Relaxed structures from a DFT study of N on O's site in amorphous In-Ga-Zn oxide (In:Ga:Zn = 4:1:1)

They can include metastable forms and reference structures, such as a clean host or a free molecule. Learned potentials proposed many of the starting structures, and made any amorphous part.

A periodic cell (Ga12In48NO101Zn12, charge +1), relaxed in r2SCAN:
174
Lattice="13.1555 0 0 0 13.1555 0 0 0 13.1555" pbc="T T T"
O 5.018 3.37 0.217
O 1.105 0.631 0.282
In 3.069 7.46 0.253
In 6.894 6.827 0.372
In 8.832 3.7 0.453
O 9.651 11.019 0.539
Ga 11.469 1.47 0.789
In 6.062 1.592 0.828
O 2.421 5.412 0.814
O 2.529 11.573 0.926
O 9.648 1.737 0.977
In 3.04 0.504 1.125
O 12.115 5.224 1.132
O 0.906 8.114 1.13
In 10.5 6.625 1.177
O 11.626 12.852 1.228
O 5.462 10.92 1.396
In 0.431 11.994 1.38
O 7.497 0.127 1.546
O 8.81 7.881 1.545
In 3.923 4.255 1.712
O 7.387 3.017 1.842
O 6.229 5.777 2.019
In 0.683 6.128 1.974
In 3.676 10.054 1.996
O 9.7 4.718 2.099
O 2.818 2.437 2.243
O 12.078 2.455 2.238
O 3.779 7.963 2.199
O 4.823 0.545 2.418
In 10.433 11.423 2.454
Ga 11.597 4.207 2.622
O 12.355 10.643 2.592
In 8.64 1.47 2.86
O 11.865 7.256 2.888
In 6.348 12.049 2.861
O 1.295 0.102 2.97
In 0.091 8.864 3.143
In 0.848 2.254 3.154
In 7.722 4.807 3.195
O 0.588 4.392 3.278
O 8.48 10.884 3.253
In 5.108 6.985 3.431
In 8.379 8.693 3.429
O 2.013 10.096 3.405
O 6.32 8.703 3.494
O 3.917 5.075 3.657
O 10.127 0.007 3.781
O 1.542 7.028 3.856
In 3.844 1.643 3.963
O 7.355 0.334 4.248
O 8.676 6.509 4.226
O 5.209 11.079 4.35
O 8.399 3.074 4.388
O 11.166 4.653 4.418
O 5.424 2.835 4.465
In 10.78 6.852 4.615
In 1.642 11.925 4.59
In 2.071 5.098 4.713
O 10.136 8.885 4.651
O 6.279 5.634 4.767
Zn 8.67 12.133 4.765
O 12.875 1.98 4.939
In 2.466 8.677 5
In 11.721 0.32 5.071
O 2.314 2.828 5.059
O 3.114 0.198 5.236
Ga 5.901 9.521 5.253
Ga 5.064 4.379 5.424
O 4.548 8.122 5.4
O 0.197 8.817 5.407
O 12.894 11.829 5.418
Zn 9.507 4.127 5.522
In 6.977 1.939 5.625
O 7.507 8.579 5.786
Ga 7.395 6.697 5.851
In 12.452 3.783 5.968
O 2.739 10.628 5.955
In 4.506 12.084 6.14
O 0.807 5.152 6.37
O 3.744 5.266 6.423
In 9.35 9.3 6.532
O 8.888 11.413 6.486
Ga 1.897 1.918 6.626
O 11.406 6.639 6.607
Zn 12.716 10.249 6.582
O 8.438 5.393 6.677
O 5.727 0.559 6.843
In 0.317 7.159 6.78
O 2.404 7.646 6.845
O 5.998 3.557 6.928
O 5.893 10.674 6.902
O 10.653 3.682 7.023
O 11.108 0.456 7.066
O 8.291 1.301 7.109
Ga 4.231 7.091 7.064
O 6.123 6.773 7.388
O 1.465 0.313 7.463
O 0.29 2.639 7.523
O 11.051 9.934 7.642
In 7.501 12.566 7.64
Zn 10.547 11.817 7.703
Zn 9.937 2.044 7.776
Ga 2.461 10.56 7.774
O 3.188 2.574 7.898
Zn 12.819 0.487 8.047
In 10.104 5.789 8.024
O 9.077 7.92 8.135
O 0.718 10.481 8.169
O 3.628 11.984 8.204
In 5.239 1.985 8.315
In 7.133 4.671 8.345
In 3.027 4.617 8.393
O 3.495 9.327 8.713
O 0.357 7.357 8.844
Zn 7.205 7.825 8.806
O 3.804 6.553 8.95
In 5.117 10.648 9.063
O 9.01 4.515 9.21
O 9.123 11.94 9.17
In 2.523 0.332 9.304
Ga 0.316 3.157 9.275
O 6.547 12.219 9.43
O 11.94 12.487 9.388
In 10.525 8.74 9.526
O 6.53 2.997 9.585
O 6.733 9.478 9.613
O 9.847 1.643 9.698
O 1.357 4.648 9.654
In 2.171 8.017 9.661
O 11.986 3.998 9.923
O 10.704 6.639 9.934
O 4.354 1.085 10.024
O 7.005 6.163 9.967
O 0.82 1.593 10.099
In 12.652 5.986 10.128
In 0.133 10.964 10.147
Ga 10.314 13.066 10.07
Ga 7.9 10.831 10.246
O 3.996 4.278 10.482
Zn 8.008 2.279 10.586
In 5.084 6.079 10.623
O 11.996 9.486 10.688
O 1.69 12.269 10.739
Zn 8.845 5.388 10.919
O 9.222 9.671 10.853
Zn 10.882 2.829 10.98
O 1.502 9.482 11.072
O 4.619 11.227 11.149
Zn 5.723 12.965 11.174
N 2.037 6.848 11.529
In 4.244 2.475 11.603
O 9.191 3.437 11.651
In 2.235 4.794 11.764
O 0.534 6.759 11.806
O 7.291 11.483 11.912
O 10.252 12.949 11.854
O 7.131 1.165 12.015
Ga 0.74 1.628 11.977
In 2.697 10.938 12.007
O 2.182 2.826 12.183
O 12.126 2.1 12.328
In 12.971 8.768 12.479
O 4.935 6.587 12.577
In 5.753 10.162 12.631
O 7.123 8.653 12.674
Zn 11.293 11.596 12.697
O 4.495 0.694 12.757
O 8.579 5.773 12.814
O 13.034 10.898 12.775
In 9.17 9.132 12.879
In 8.495 12.867 12.933
O 11.018 8.087 12.97
O 3.772 9.383 13.013

A periodic cell (Ga12In48NO101Zn12, charge +1), relaxed in HSE06:
174
Lattice="13.1555 0 0 0 13.1555 0 0 0 13.1555" pbc="T T T"
O 4.968 3.347 0.243
In 3.071 7.449 0.223
O 1.133 0.611 0.264
In 6.844 6.823 0.341
In 8.816 3.724 0.46
O 9.646 11.016 0.549
Ga 11.458 1.483 0.809
In 6.058 1.596 0.824
O 2.415 5.414 0.796
O 2.517 11.559 0.914
O 9.657 1.79 1.028
In 3.045 0.473 1.13
O 0.888 8.111 1.135
O 12.14 5.272 1.177
In 10.571 6.693 1.248
O 11.622 12.866 1.24
O 5.429 10.913 1.408
In 0.422 12.005 1.379
O 7.495 0.129 1.539
O 8.882 7.91 1.566
In 3.822 4.19 1.714
O 7.378 3.022 1.831
O 6.284 5.823 2.025
In 0.719 6.134 1.997
In 3.646 10.024 1.956
O 9.709 4.756 2.068
O 3.8 7.945 2.146
O 12.109 2.489 2.221
O 2.793 2.385 2.265
O 4.825 0.551 2.401
In 10.435 11.434 2.46
Ga 11.584 4.219 2.613
O 12.351 10.655 2.602
In 6.339 12.059 2.848
In 8.626 1.484 2.86
O 11.872 7.297 2.934
O 1.272 0.089 2.979
In 0.103 8.883 3.131
In 0.837 2.246 3.186
In 7.74 4.832 3.179
O 0.655 4.387 3.271
O 8.503 10.886 3.255
In 5.107 6.969 3.401
In 8.377 8.701 3.429
O 2.027 10.083 3.397
O 6.331 8.671 3.494
O 3.92 5.047 3.625
O 10.136 0.001 3.797
O 1.57 7.023 3.849
In 3.838 1.609 3.973
O 7.366 0.363 4.232
O 8.692 6.494 4.241
O 8.389 3.099 4.377
O 11.179 4.676 4.4
O 5.324 11.097 4.388
O 5.394 2.797 4.507
In 10.778 6.88 4.637
In 1.661 11.911 4.584
In 2.093 5.093 4.703
O 10.104 8.889 4.679
O 6.281 5.617 4.751
Zn 8.653 12.137 4.766
O 12.818 2.006 4.933
In 2.463 8.67 4.994
In 11.727 0.315 5.072
O 2.3 2.778 5.068
O 3.184 0.105 5.18
O 4.525 8.08 5.33
Ga 5.885 9.481 5.251
Ga 5.08 4.368 5.422
O 0.205 8.805 5.401
O 12.921 11.85 5.424
Zn 9.509 4.156 5.508
In 6.983 1.938 5.618
Ga 7.383 6.694 5.834
O 7.506 8.573 5.775
O 2.73 10.605 5.949
In 12.444 3.805 5.96
In 4.548 12.047 6.157
O 0.809 5.154 6.331
O 3.745 5.247 6.403
In 9.311 9.335 6.537
O 8.82 11.444 6.516
O 11.428 6.632 6.599
Zn 12.716 10.247 6.565
Ga 1.882 1.984 6.679
O 8.432 5.412 6.689
In 0.338 7.151 6.768
O 2.422 7.64 6.824
O 5.769 0.537 6.877
O 6.011 3.552 6.928
O 5.75 10.514 6.923
O 10.657 3.707 7.005
Ga 4.23 7.073 7.018
O 11.122 0.445 7.066
O 8.318 1.363 7.101
O 6.099 6.802 7.346
O 1.493 0.364 7.48
O 0.285 2.677 7.539
O 11.031 9.956 7.622
Zn 10.53 11.826 7.717
In 7.572 12.678 7.724
Zn 9.98 2.069 7.784
Ga 2.464 10.552 7.764
O 3.215 2.623 7.891
Zn 12.834 0.452 8.039
In 10.095 5.848 8.014
O 9.067 7.958 8.132
O 0.716 10.52 8.15
O 3.629 11.973 8.204
In 5.233 1.989 8.31
In 7.182 4.618 8.329
In 3.038 4.638 8.392
O 0.414 7.339 8.821
Zn 7.179 7.823 8.762
O 3.45 9.34 8.763
O 3.808 6.543 8.938
In 5.112 10.614 9.051
O 9.049 4.548 9.208
O 9.129 11.958 9.206
In 2.533 0.301 9.316
Ga 0.336 3.155 9.301
O 6.549 12.182 9.421
O 11.95 12.493 9.407
O 6.579 2.952 9.542
In 10.519 8.77 9.522
O 1.38 4.649 9.645
O 6.715 9.451 9.638
O 9.871 1.643 9.702
In 2.178 8.012 9.689
O 10.777 6.696 9.849
O 6.974 6.123 9.9
O 4.339 1.106 10.021
O 12.035 4.007 9.982
O 0.859 1.602 10.126
In 12.675 5.999 10.102
In 0.139 10.95 10.126
Ga 10.337 13.076 10.097
Ga 7.882 10.804 10.254
O 4.003 4.264 10.5
Zn 8.011 2.239 10.613
In 5.082 6.061 10.588
O 11.981 9.518 10.685
O 1.693 12.234 10.719
Zn 8.74 5.332 10.92
O 9.206 9.655 10.866
Zn 10.881 2.853 10.994
O 1.481 9.475 11.089
O 4.616 11.213 11.151
Zn 5.704 12.95 11.169
N 2.008 6.846 11.533
In 4.194 2.461 11.627
O 9.177 3.412 11.669
In 2.245 4.807 11.741
O 0.535 6.787 11.776
O 7.272 11.464 11.914
O 10.224 12.954 11.875
O 7.12 1.132 12.024
Ga 0.735 1.647 12.001
In 2.692 10.925 11.995
O 2.161 2.861 12.208
O 12.12 2.089 12.344
O 4.924 6.608 12.517
In 12.961 8.782 12.475
In 5.74 10.161 12.645
Zn 11.284 11.608 12.715
O 4.484 0.694 12.759
O 8.449 5.727 12.778
O 7.123 8.675 12.751
O 13.016 10.893 12.805
In 9.175 9.126 12.895
In 8.468 12.825 12.934
O 11.021 8.082 12.957
O 3.763 9.375 12.993

A periodic cell (Ga12In48NO101Zn12, net moment 1 μB), relaxed in r2SCAN:
174
Lattice="13.1555 0 0 0 13.1555 0 0 0 13.1555" pbc="T T T"
O 1.127 0.613 0.199
O 4.954 3.4 0.199
In 3.287 7.427 0.288
In 7.06 6.876 0.415
In 8.857 3.704 0.467
O 9.633 11.079 0.581
Ga 11.458 1.481 0.799
In 6.023 1.633 0.792
O 2.368 5.487 0.854
O 2.512 11.536 0.88
O 9.635 1.72 0.991
In 3.021 0.471 1.126
O 0.89 8.134 1.149
O 12.105 5.22 1.173
In 10.502 6.617 1.154
O 11.652 12.863 1.217
In 0.43 11.96 1.289
O 5.465 10.974 1.395
O 7.457 0.163 1.553
O 8.822 7.904 1.567
In 3.818 4.228 1.677
O 7.373 3.033 1.818
In 0.655 6.17 2.001
In 3.699 10.075 2.01
O 9.702 4.704 2.128
O 6.359 5.855 2.058
O 2.772 2.419 2.226
O 12.063 2.451 2.258
O 3.78 7.985 2.252
O 4.795 0.557 2.407
In 10.44 11.455 2.487
O 12.358 10.662 2.554
Ga 11.611 4.212 2.662
O 1.31 0.081 2.918
In 8.601 1.486 2.868
O 11.849 7.27 2.901
In 6.335 12.081 2.878
In 0.072 8.885 3.13
In 0.828 2.237 3.176
In 7.754 4.817 3.216
O 0.576 4.385 3.277
O 8.488 10.906 3.281
In 5.147 6.978 3.421
O 2.013 10.109 3.389
O 6.316 8.741 3.462
In 8.38 8.707 3.46
O 3.916 5.07 3.596
O 10.117 0.028 3.805
O 1.532 7.027 3.859
In 3.821 1.643 3.955
O 7.327 0.347 4.256
O 8.699 6.52 4.265
O 5.17 11.09 4.333
O 8.384 3.077 4.391
O 11.166 4.663 4.449
O 5.407 2.822 4.463
In 10.797 6.878 4.647
In 1.626 11.923 4.572
In 2.078 5.095 4.698
O 10.143 8.913 4.673
O 6.284 5.625 4.767
Zn 8.65 12.16 4.795
O 12.849 1.966 4.956
O 2.273 2.801 5.029
In 2.466 8.682 4.965
In 11.693 0.315 5.127
O 3.093 0.201 5.244
Ga 5.877 9.519 5.234
Ga 5.066 4.373 5.412
O 4.547 8.101 5.351
O 0.173 8.816 5.392
O 12.872 11.812 5.395
Zn 9.504 4.117 5.53
In 6.954 1.957 5.647
O 7.503 8.583 5.738
Ga 7.397 6.69 5.865
In 12.458 3.777 5.992
O 2.712 10.629 5.953
In 4.496 12.083 6.149
O 0.789 5.166 6.332
O 3.713 5.249 6.352
In 9.308 9.319 6.541
O 8.854 11.429 6.516
Ga 1.879 1.88 6.613
Zn 12.704 10.239 6.585
O 8.412 5.357 6.686
O 11.404 6.673 6.651
In 0.341 7.165 6.786
O 2.411 7.681 6.802
O 5.74 0.557 6.865
O 5.957 3.569 6.93
O 5.832 10.614 6.88
O 8.389 1.28 6.986
O 10.651 3.687 7.033
Ga 4.227 7.06 7.007
O 11.138 0.434 7.135
O 6.13 6.79 7.35
O 1.444 0.282 7.476
O 0.312 2.639 7.529
O 11.023 9.934 7.648
Zn 10.531 11.807 7.731
In 7.531 12.657 7.685
Zn 9.951 2.055 7.799
O 3.177 2.534 7.839
Ga 2.45 10.535 7.78
In 10.064 5.78 8.008
Zn 12.832 0.423 8.135
O 9.016 7.932 8.132
O 0.702 10.458 8.171
O 3.633 11.968 8.193
In 5.186 1.991 8.35
In 3.093 4.574 8.404
In 7.089 4.645 8.396
O 3.837 6.524 8.822
Zn 7.137 7.783 8.841
O 3.488 9.344 8.757
O 0.477 7.255 8.851
In 5.138 10.635 9.049
O 8.986 4.53 9.229
O 9.118 12.011 9.184
In 2.506 0.274 9.316
Ga 0.379 3.178 9.277
O 6.759 2.776 9.383
O 6.537 12.232 9.432
In 10.46 8.737 9.515
O 11.953 12.401 9.459
O 6.79 9.5 9.612
O 9.921 1.65 9.706
O 1.436 4.633 9.679
In 2.282 7.918 9.685
O 12.015 4.006 9.874
O 10.585 6.63 9.937
O 6.886 6.137 9.989
O 4.292 1.094 10.057
O 0.832 1.583 10.122
In 12.552 6.04 10.113
Ga 10.355 13.074 10.103
O 4.298 4.105 10.174
In 0.117 10.816 10.194
Ga 7.915 10.877 10.254
Zn 8.059 2.24 10.62
O 12.129 9.162 10.559
In 4.939 6.039 10.713
O 1.713 12.102 10.667
Zn 8.892 5.425 10.918
O 9.334 9.824 10.88
Zn 10.903 2.888 10.961
O 1.548 9.306 11.153
O 4.649 11.231 11.15
Zn 5.666 13.024 11.161
N 2.92 6.78 11.436
In 4.064 2.575 11.597
O 9.2 3.437 11.665
In 1.794 5.048 11.898
O 0.228 6.436 11.926
O 7.316 11.52 11.919
O 10.25 12.995 11.886
O 7.114 1.175 12.032
Ga 0.72 1.725 11.996
In 2.737 10.843 11.977
O 2.061 3.034 12.192
O 12.108 2.164 12.356
In 13.008 8.589 12.456
O 7.193 8.696 12.649
In 5.809 10.201 12.644
O 4.429 0.768 12.735
O 5.157 6.474 12.73
O 12.968 10.83 12.663
Zn 11.268 11.609 12.708
O 8.731 5.808 12.829
In 9.209 9.199 12.898
O 11.014 8.149 13.025
In 8.487 12.912 12.96
O 3.868 9.386 13.051

A periodic cell (Ga12In48NO101Zn12, net moment 1 μB), relaxed in HSE06:
174
Lattice="13.1555 0 0 0 13.1555 0 0 0 13.1555" pbc="T T T"
O 1.153 0.606 0.205
O 4.912 3.396 0.231
In 3.495 7.351 0.205
In 7.125 6.885 0.411
In 8.879 3.721 0.475
O 9.626 11.094 0.588
Ga 11.457 1.498 0.82
In 6.02 1.653 0.784
O 2.384 5.535 0.816
O 2.485 11.508 0.853
O 9.645 1.746 1.029
In 3.032 0.434 1.121
O 12.128 5.277 1.192
In 10.527 6.655 1.183
O 0.769 8.183 1.19
O 11.651 12.878 1.228
In 0.418 11.969 1.287
O 5.394 10.958 1.432
O 7.442 0.162 1.544
O 8.854 7.918 1.584
In 3.686 4.158 1.665
O 7.381 3.04 1.794
In 3.623 10.007 1.943
In 0.692 6.214 1.984
O 9.717 4.725 2.115
O 6.421 5.898 2.051
O 2.741 2.359 2.246
O 12.091 2.485 2.246
O 3.822 7.936 2.161
O 4.795 0.575 2.386
In 10.436 11.465 2.491
O 12.359 10.704 2.611
Ga 11.638 4.242 2.653
O 1.267 0.061 2.931
In 8.583 1.493 2.86
O 11.812 7.298 2.939
In 6.29 12.109 2.867
In 0.043 8.893 3.128
In 0.817 2.228 3.209
O 0.638 4.394 3.22
In 7.765 4.825 3.201
O 8.524 10.89 3.283
In 5.143 6.946 3.394
O 2.032 10.095 3.397
O 3.902 5.051 3.54
O 6.314 8.695 3.474
In 8.366 8.709 3.461
O 10.112 0.015 3.822
O 1.548 7.064 3.833
In 3.816 1.619 3.966
O 7.333 0.372 4.233
O 8.691 6.495 4.285
O 8.37 3.089 4.376
O 11.175 4.68 4.43
O 5.334 11.115 4.418
O 5.376 2.79 4.523
In 2.096 5.116 4.644
In 1.645 11.916 4.562
In 10.771 6.878 4.661
O 10.104 8.897 4.704
O 6.27 5.594 4.753
Zn 8.609 12.146 4.792
O 12.784 2.006 4.95
O 2.257 2.751 5.021
In 2.445 8.692 4.991
O 3.19 0.082 5.147
In 11.68 0.336 5.117
Ga 5.851 9.465 5.244
O 4.498 8.055 5.282
O 0.164 8.815 5.405
Zn 9.507 4.118 5.517
Ga 5.084 4.352 5.455
O 12.931 11.9 5.505
In 6.969 1.945 5.644
O 7.488 8.565 5.737
Ga 7.375 6.67 5.849
In 12.454 3.821 5.979
O 2.659 10.623 5.979
O 0.766 5.231 6.198
In 4.533 12.045 6.18
O 3.71 5.231 6.349
In 9.256 9.32 6.542
O 8.725 11.424 6.542
O 11.402 6.657 6.648
Zn 12.65 10.215 6.553
Ga 1.858 2.005 6.677
O 8.404 5.361 6.701
In 0.341 7.157 6.773
O 2.413 7.684 6.82
O 5.78 0.542 6.893
O 6.001 3.555 6.945
O 5.632 10.424 6.93
O 8.44 1.309 6.967
O 10.661 3.674 7.005
Ga 4.216 7.038 6.967
O 11.178 0.325 7.133
O 6.093 6.828 7.301
O 1.5 0.394 7.499
O 0.414 2.862 7.514
O 10.983 9.941 7.621
Zn 10.4 11.782 7.715
Zn 10.054 2.016 7.792
O 3.24 2.603 7.822
Ga 2.396 10.636 7.802
In 7.571 12.771 7.773
Zn 12.942 12.875 7.888
In 10.057 5.801 7.996
O 9.015 7.949 8.133
O 0.615 10.792 8.143
O 3.631 12.013 8.207
In 5.187 1.987 8.353
In 3.103 4.593 8.443
In 7.174 4.561 8.396
O 3.853 6.541 8.827
O 0.469 7.253 8.831
Zn 7.116 7.787 8.783
O 3.324 9.446 8.858
In 5.094 10.605 9.053
O 9.057 4.508 9.226
O 9.1 12.035 9.221
Ga 0.398 3.158 9.297
In 2.491 0.301 9.36
O 6.796 2.712 9.364
O 6.52 12.194 9.425
In 10.448 8.74 9.518
O 11.951 12.338 9.527
O 6.742 9.473 9.631
O 9.947 1.639 9.702
O 1.451 4.64 9.702
In 2.251 7.906 9.693
O 12.055 4.001 9.917
O 6.93 6.098 9.895
O 10.599 6.636 9.908
O 4.282 1.128 10.066
In 12.552 6.039 10.103
Ga 10.389 13.075 10.111
O 0.953 1.648 10.203
O 4.314 4.109 10.195
In 0.099 10.815 10.281
Ga 7.873 10.853 10.257
O 12.131 9.137 10.533
Zn 8.081 2.221 10.643
In 5.011 6.021 10.636
O 1.73 12.072 10.659
Zn 8.941 5.417 10.91
O 9.303 9.807 10.868
Zn 10.915 2.878 10.967
O 1.514 9.288 11.188
O 4.655 11.227 11.167
Zn 5.641 13.028 11.153
N 2.915 6.777 11.401
In 4.042 2.59 11.62
O 9.21 3.426 11.682
In 1.772 5.072 11.885
O 0.225 6.454 11.903
In 2.746 10.81 11.95
O 7.306 11.512 11.924
O 10.212 13.024 11.891
O 7.102 1.167 12.039
Ga 0.746 1.772 12.053
O 2.077 3.09 12.284
O 12.122 2.162 12.38
In 12.983 8.585 12.464
O 5.288 6.477 12.606
O 4.421 0.784 12.738
O 7.201 8.74 12.726
In 5.809 10.225 12.681
O 12.926 10.843 12.66
Zn 11.246 11.662 12.726
O 8.758 5.809 12.814
In 9.213 9.223 12.904
O 10.992 8.157 13.009
O 3.881 9.361 13.01
In 8.46 12.902 12.955

A periodic cell (Ga12In48NO101Zn12, charge -1), relaxed in r2SCAN:
174
Lattice="13.1555 0 0 0 13.1555 0 0 0 13.1555" pbc="T T T"
In 3.61 7.279 0.114
O 1.125 0.609 0.174
O 4.905 3.396 0.178
In 8.871 3.732 0.493
In 7.188 6.907 0.462
O 9.605 11.139 0.609
Ga 11.447 1.51 0.803
In 5.998 1.654 0.79
O 2.375 5.509 0.818
O 2.47 11.487 0.818
O 9.62 1.727 1.009
In 3.011 0.422 1.115
O 12.138 5.259 1.202
In 10.538 6.645 1.173
O 0.746 8.216 1.233
O 11.649 12.896 1.232
In 0.407 11.952 1.264
O 5.371 10.966 1.41
O 7.421 0.17 1.555
O 8.864 7.938 1.611
In 3.733 4.182 1.656
O 7.362 3.042 1.812
In 3.602 9.967 1.906
In 0.711 6.224 1.977
O 6.454 5.895 2.099
O 3.801 7.887 2.117
O 2.743 2.38 2.219
O 9.723 4.714 2.152
O 12.058 2.476 2.26
O 4.774 0.554 2.397
In 10.408 11.504 2.52
O 12.317 10.706 2.561
Ga 11.656 4.251 2.686
O 1.324 0.055 2.901
In 8.569 1.5 2.878
O 11.797 7.279 2.947
In 6.304 12.07 2.87
In 13.136 8.914 3.149
In 0.812 2.221 3.177
In 7.785 4.835 3.245
O 0.59 4.385 3.256
O 8.461 10.939 3.313
In 5.146 6.959 3.387
O 6.289 8.747 3.434
O 2.003 10.098 3.366
In 8.36 8.733 3.49
O 3.922 5.038 3.557
O 10.09 0.051 3.847
O 1.554 7.013 3.852
In 3.804 1.618 3.957
O 7.292 0.379 4.246
O 8.711 6.528 4.326
O 8.372 3.097 4.402
O 5.249 11.13 4.403
O 5.382 2.804 4.481
O 11.178 4.682 4.471
In 1.635 11.911 4.574
In 2.083 5.089 4.676
In 10.79 6.916 4.703
O 10.132 8.96 4.702
O 6.287 5.621 4.776
Zn 8.589 12.199 4.842
In 2.43 8.678 4.94
O 12.83 1.962 4.959
O 2.245 2.771 5.013
In 11.678 0.311 5.167
Ga 5.831 9.487 5.225
O 3.112 0.17 5.254
O 4.5 8.058 5.266
Ga 5.062 4.376 5.393
O 0.132 8.8 5.385
O 12.864 11.804 5.375
Zn 9.511 4.122 5.535
In 6.932 1.966 5.657
O 7.499 8.607 5.69
Ga 7.389 6.699 5.878
O 2.686 10.606 5.95
In 12.469 3.787 5.99
In 4.519 12.063 6.197
O 0.795 5.176 6.314
O 3.693 5.25 6.29
In 9.253 9.387 6.548
Ga 1.852 1.871 6.61
Zn 12.682 10.241 6.578
O 8.778 11.492 6.58
O 8.392 5.349 6.721
O 11.409 6.696 6.699
In 0.356 7.163 6.816
O 2.403 7.736 6.801
O 5.765 0.56 6.913
O 8.492 1.329 6.873
O 5.93 3.583 6.945
O 5.657 10.428 6.912
O 10.668 3.725 7.037
Ga 4.211 7.066 6.965
O 11.16 0.444 7.179
O 6.11 6.888 7.3
O 1.418 0.277 7.471
O 0.298 2.651 7.537
O 10.987 9.971 7.65
Zn 9.983 2.105 7.826
O 3.168 2.518 7.798
Ga 2.445 10.449 7.78
Zn 10.514 11.836 7.76
In 7.602 12.866 7.811
In 10.056 5.783 8.017
O 8.99 7.963 8.111
Zn 12.835 0.45 8.215
O 0.684 10.428 8.155
O 3.611 11.919 8.198
In 5.15 2.031 8.398
In 7.159 4.523 8.406
In 3.14 4.558 8.361
O 3.869 6.478 8.735
Zn 7.104 7.772 8.812
O 0.517 7.183 8.872
O 3.438 9.324 8.863
In 5.135 10.577 9.046
O 6.985 2.507 9.176
O 9.055 4.464 9.247
O 9.121 12.097 9.234
In 2.49 0.225 9.3
Ga 0.394 3.218 9.28
O 6.532 12.197 9.427
In 10.399 8.773 9.511
O 11.961 12.363 9.493
O 10.017 1.679 9.715
O 1.542 4.572 9.676
O 6.809 9.479 9.653
In 2.318 7.811 9.773
O 12.06 4.094 9.906
O 6.938 6.066 9.911
O 4.53 3.936 9.998
O 10.478 6.657 9.961
O 4.261 1.06 10.059
O 0.782 1.576 10.105
Ga 10.407 13.106 10.145
In 12.463 6.166 10.176
In 0.103 10.742 10.185
Ga 7.896 10.908 10.264
O 12.133 9.045 10.508
O 1.688 12.062 10.644
Zn 8.091 2.23 10.655
In 4.992 5.948 10.682
Zn 8.908 5.447 10.913
O 9.363 9.918 10.895
Zn 10.921 2.967 10.96
O 4.656 11.23 11.143
O 1.512 9.269 11.182
Zn 5.647 13.019 11.161
N 3.083 6.628 11.34
In 4.021 2.574 11.574
O 9.196 3.436 11.688
In 1.749 5.115 11.865
In 2.743 10.796 11.92
O 7.299 11.566 11.928
O 10.244 13.061 11.922
O 7.09 1.203 12.034
Ga 0.71 1.744 11.988
O 0.135 6.434 11.996
O 2.04 3.066 12.161
O 12.105 2.202 12.367
In 13.001 8.593 12.486
O 12.906 10.835 12.629
O 4.414 0.767 12.729
O 5.441 6.381 12.692
O 7.234 8.758 12.707
In 5.818 10.226 12.662
Zn 11.236 11.651 12.728
O 8.839 5.828 12.841
In 9.231 9.257 12.919
O 11.001 8.19 13.033
O 3.898 9.332 12.97
In 8.471 12.954 12.972
